Relaxed surfaces of BiScZr2Ru4 (I4/mmm)

Miller indices refer to the conventional cell with roughly a = 6.5 Å, c = 6.5 Å. A slab's termination, or an adsorbate's site, needn't be the most stable one. Unless it was free, the lattice is the bulk crystal's, which may come from another functional.

A (110) slab (3 Bi, 12 Ru, 3 Sc and 6 Zr atoms), relaxed in r2SCAN+rVV10 with the first 8 atoms held:
24
Lattice="5.6041 0 0 -1.8384 5.294 0 0 0 26.4166" pbc="T T F"
Ru 0.941 1.323 12.067
Zr 3.743 1.323 12.067
Zr 0.022 3.97 12.067
Ru 2.824 3.97 12.067
Bi 0 0 14.35
Ru 2.802 0 14.35
Ru -0.919 2.647 14.35
Sc 1.883 2.647 14.35
Zr 3.675 1.372 7.477
Zr 0.091 3.922 7.477
Ru 0.877 1.232 7.636
Ru 2.889 4.062 7.636
Sc 0 0 9.762
Ru 2.802 0 9.789
Ru -0.919 2.647 9.789
Bi 1.883 2.647 9.783
Ru 0.948 1.333 16.626
Ru 2.817 3.961 16.626
Zr 3.725 1.337 16.667
Zr 0.041 3.957 16.667
Ru 2.802 0 18.719
Ru -0.919 2.647 18.719
Sc 0 0 18.908
Bi 1.883 2.647 19.164

A (101) slab (3 Bi, 12 Ru, 3 Sc and 6 Zr atoms), relaxed in r2SCAN+rVV10 with the first 8 atoms held:
24
Lattice="5.6041 0 0 1.8828 5.2783 0 0 0 26.4504" pbc="T T F"
Sc 1.838 1.296 12.08
Ru 4.64 1.296 12.08
Ru 2.78 3.935 12.08
Zr 5.582 3.935 12.08
Zr 3.699 2.608 14.37
Ru 6.501 2.608 14.37
Ru 4.64 5.247 14.37
Bi 7.443 5.247 14.37
Sc 5.541 3.906 7.448
Zr 1.931 1.361 7.493
Ru 4.817 1.264 7.64
Ru 2.809 4.112 7.64
Bi 3.721 2.623 9.784
Ru 6.527 2.626 9.806
Ru 4.666 5.266 9.806
Zr 7.466 5.264 9.753
Zr 1.837 1.295 16.691
Ru 4.615 1.283 16.662
Ru 2.759 3.916 16.662
Sc 5.54 3.906 16.674
Ru 6.479 2.578 18.762
Ru 4.605 5.236 18.762
Zr 7.411 5.225 18.921
Bi 3.684 2.598 19.199

A (312) slab (6 Bi, 24 Ru, 6 Sc and 12 Zr atoms), relaxed in r2SCAN+rVV10 with the first 16 atoms held:
48
Lattice="5.6041 0 0 1.9272 13.9829 0 0 0 24.5092" pbc="T T F"
Ru 0.919 3.961 10.958
Sc 3.721 3.961 10.958
Bi 1.883 10.953 10.958
Ru 4.685 10.953 10.958
Zr 1.861 6.455 11.822
Ru 4.663 6.455 11.822
Ru 2.824 13.446 11.822
Zr 5.626 13.446 11.822
Bi 1.838 1.957 12.687
Ru 4.64 1.957 12.687
Ru 2.802 8.949 12.687
Sc 5.604 8.949 12.687
Ru 2.78 4.451 13.551
Zr 5.582 4.451 13.551
Zr 3.743 11.442 13.551
Ru 6.546 11.442 13.551
Bi 3.65 0.94 7.403
Sc 1.901 7.917 7.614
Ru 0.852 1.123 7.79
Ru 4.818 8.242 7.764
Zr 1.858 3.427 8.372
Zr 5.72 10.512 8.352
Ru 2.891 10.302 8.483
Ru 4.561 3.381 8.566
Bi 5.561 5.89 9.016
Sc 3.665 12.944 9.133
Ru 2.779 5.962 9.322
Ru 6.445 12.989 9.325
Ru 2.729 1.452 10.11
Zr 5.539 1.468 10.104
Ru 6.577 8.441 10.125
Zr 3.794 8.454 10.101
Bi 3.687 6.949 14.374
Ru 6.495 6.946 14.383
Ru 4.704 13.908 14.391
Sc 7.483 13.924 14.374
Ru 4.706 9.43 15.235
Ru 0.967 2.386 15.31
Zr 3.781 2.45 15.319
Zr 1.888 9.447 15.396
Ru 4.733 4.939 15.96
Ru 2.844 12.015 15.952
Sc 1.868 4.89 16.217
Bi 5.629 11.816 16.348
Ru 4.613 0.438 16.694
Zr 1.897 0.436 16.843
Ru 2.369 7.381 16.82
Zr 5.48 7.395 16.845

A (112) slab (4 Bi, 16 Ru, 4 Sc and 8 Zr atoms), relaxed in r2SCAN+rVV10 with the first 16 atoms held:
32
Lattice="5.6041 0 0 0 9.1333 0 0 0 24.2644" pbc="T T F"
Ru 2.758 0 10.147
Sc 5.56 0 10.147
Ru 2.758 4.567 10.147
Bi 5.56 4.567 10.147
Zr 1.816 2.283 11.47
Ru 4.618 2.283 11.47
Zr 1.816 6.85 11.47
Ru 4.618 6.85 11.47
Ru 0.875 0 12.794
Bi 3.677 0 12.794
Ru 0.875 4.567 12.794
Sc 3.677 4.567 12.794
Ru 2.735 2.283 14.117
Zr 5.538 2.283 14.117
Ru 2.735 6.85 14.117
Zr 5.538 6.85 14.117
Bi 1.878 0 7.392
Sc 1.709 4.567 7.622
Ru 4.3 4.567 7.671
Ru 4.704 0 7.766
Zr 3.739 2.271 8.731
Zr 3.739 6.862 8.731
Ru 0.98 2.255 8.932
Ru 0.98 6.878 8.932
Ru 4.56 4.567 15.419
Sc 1.671 0 15.452
Ru 4.47 0 15.479
Bi 1.798 4.567 15.597
Ru 0.561 2.26 16.515
Ru 0.561 6.873 16.515
Zr 3.658 2.188 16.708
Zr 3.658 6.946 16.708

A (110) slab (2 Bi, 8 Ru, 2 Sc and 4 Zr atoms), relaxed in RPBE with the first 8 atoms held:
16
Lattice="5.6873 0 0 -1.8664 5.3723 0 0 0 21.952" pbc="T T F"
Zr 3.753 1.376 6.283
Zr 0.068 3.997 6.283
Ru 0.891 1.253 6.391
Ru 2.929 4.119 6.391
Sc 0 0 8.567
Ru 2.844 0 8.567
Ru -0.933 2.686 8.567
Bi 1.91 2.686 8.567
Ru 0.953 1.341 10.894
Zr 3.828 1.322 10.923
Ru 2.867 4.032 10.894
Zr -0.007 4.05 10.923
Ru 2.844 0 12.995
Ru -0.933 2.686 12.995
Sc 1.91 2.686 13.163
Bi 0 0 13.476

A (110) slab with N added as an adsorbate (2 Bi, 1 N, 8 Ru, 2 Sc and 4 Zr atoms), relaxed in RPBE with the first 8 atoms held:
17
Lattice="5.6873 0 0 -1.8664 5.3723 0 0 0 21.952" pbc="T T F"
Bi 0 0 6.009
Sc 1.91 2.686 6.297
Ru 2.844 0 6.485
Ru -0.933 2.686 6.485
Ru 0.955 1.343 8.567
Zr 3.799 1.343 8.567
Zr 0.022 4.029 8.567
Ru 2.866 4.029 8.567
Bi 1.91 2.686 10.831
Sc 0 0 10.887
Ru 2.843 0 10.992
Ru -0.934 2.687 10.992
Ru 0.986 1.39 13.11
Ru 2.831 3.985 13.11
Zr 3.817 1.33 13.26
Zr 0.002 4.043 13.263
N 0.001 0 14.01

A (110) slab with N added as an adsorbate (2 Bi, 1 N, 8 Ru, 2 Sc and 4 Zr atoms), relaxed in RPBE with the first 8 atoms held:
17
Lattice="5.6873 0 0 -1.8664 5.3723 0 0 0 21.952" pbc="T T F"
Bi 0 0 6.009
Sc 1.91 2.686 6.297
Ru 2.844 0 6.485
Ru -0.933 2.686 6.485
Ru 0.955 1.343 8.567
Zr 3.799 1.343 8.567
Zr 0.022 4.029 8.567
Ru 2.866 4.029 8.567
Ru 2.853 0.01 10.916
Ru -0.915 2.669 10.885
Bi 1.91 2.686 10.869
Sc -1.849 5.359 10.91
Ru 3.036 4.008 13.028
Ru 0.995 1.294 13.122
Zr 3.869 1.328 13.32
Zr 0.132 3.992 13.289
N 2.324 0.384 14.305

A (101) slab (2 Bi, 8 Ru, 2 Sc and 4 Zr atoms), relaxed in RPBE with the first 8 atoms held:
16
Lattice="5.6873 0 0 1.9104 5.3568 0 0 0 21.9721" pbc="T T F"
Sc 5.619 3.962 6.234
Zr 1.948 1.374 6.296
Ru 4.888 1.264 6.409
Ru 2.832 4.179 6.409
Bi 3.777 2.663 8.574
Ru 6.621 2.663 8.574
Ru 4.732 5.341 8.574
Zr 7.576 5.341 8.574
Sc 1.822 1.284 10.919
Ru 4.688 1.318 10.93
Ru 2.816 3.973 10.93
Zr 5.689 4.011 10.932
Ru 6.552 2.653 13.039
Ru 4.7 5.281 13.039
Zr 3.731 2.631 13.152
Bi 7.551 5.324 13.509

A (101) slab with N added as an adsorbate (2 Bi, 1 N, 8 Ru, 2 Sc and 4 Zr atoms), relaxed in RPBE with the first 8 atoms held:
17
Lattice="5.6873 0 0 1.9104 5.3568 0 0 0 21.9721" pbc="T T F"
Bi 7.56 5.331 6.002
Zr 3.743 2.639 6.335
Ru 6.559 2.661 6.461
Ru 4.709 5.284 6.461
Sc 1.866 1.316 8.574
Ru 4.71 1.316 8.574
Ru 2.822 3.994 8.574
Zr 5.665 3.994 8.574
Bi 3.772 2.66 10.873
Zr 7.565 5.334 10.875
Ru 6.621 2.635 10.997
Ru 4.706 5.351 10.997
Ru 4.728 1.189 13.157
Ru 2.709 4.054 13.157
Zr 1.91 1.347 13.324
Sc 5.565 3.923 13.273
N 0.191 0.135 14.259

A (101) slab (2 Bi, 8 Ru, 2 Sc and 4 Zr atoms), relaxed in RPBE with the first 8 atoms held:
16
Lattice="5.6873 0 0 1.9104 5.3568 0 0 0 21.9721" pbc="T T F"
Bi 7.56 5.331 6.002
Zr 3.743 2.639 6.335
Ru 6.559 2.661 6.461
Ru 4.709 5.284 6.461
Sc 1.866 1.316 8.574
Ru 4.71 1.316 8.574
Ru 2.822 3.994 8.574
Zr 5.665 3.994 8.574
Bi 3.781 2.666 10.888
Ru 6.627 2.664 10.946
Ru 4.735 5.347 10.946
Zr 7.576 5.341 10.948
Ru 4.878 1.268 13.094
Ru 2.833 4.168 13.094
Zr 1.949 1.374 13.204
Sc 5.609 3.954 13.273
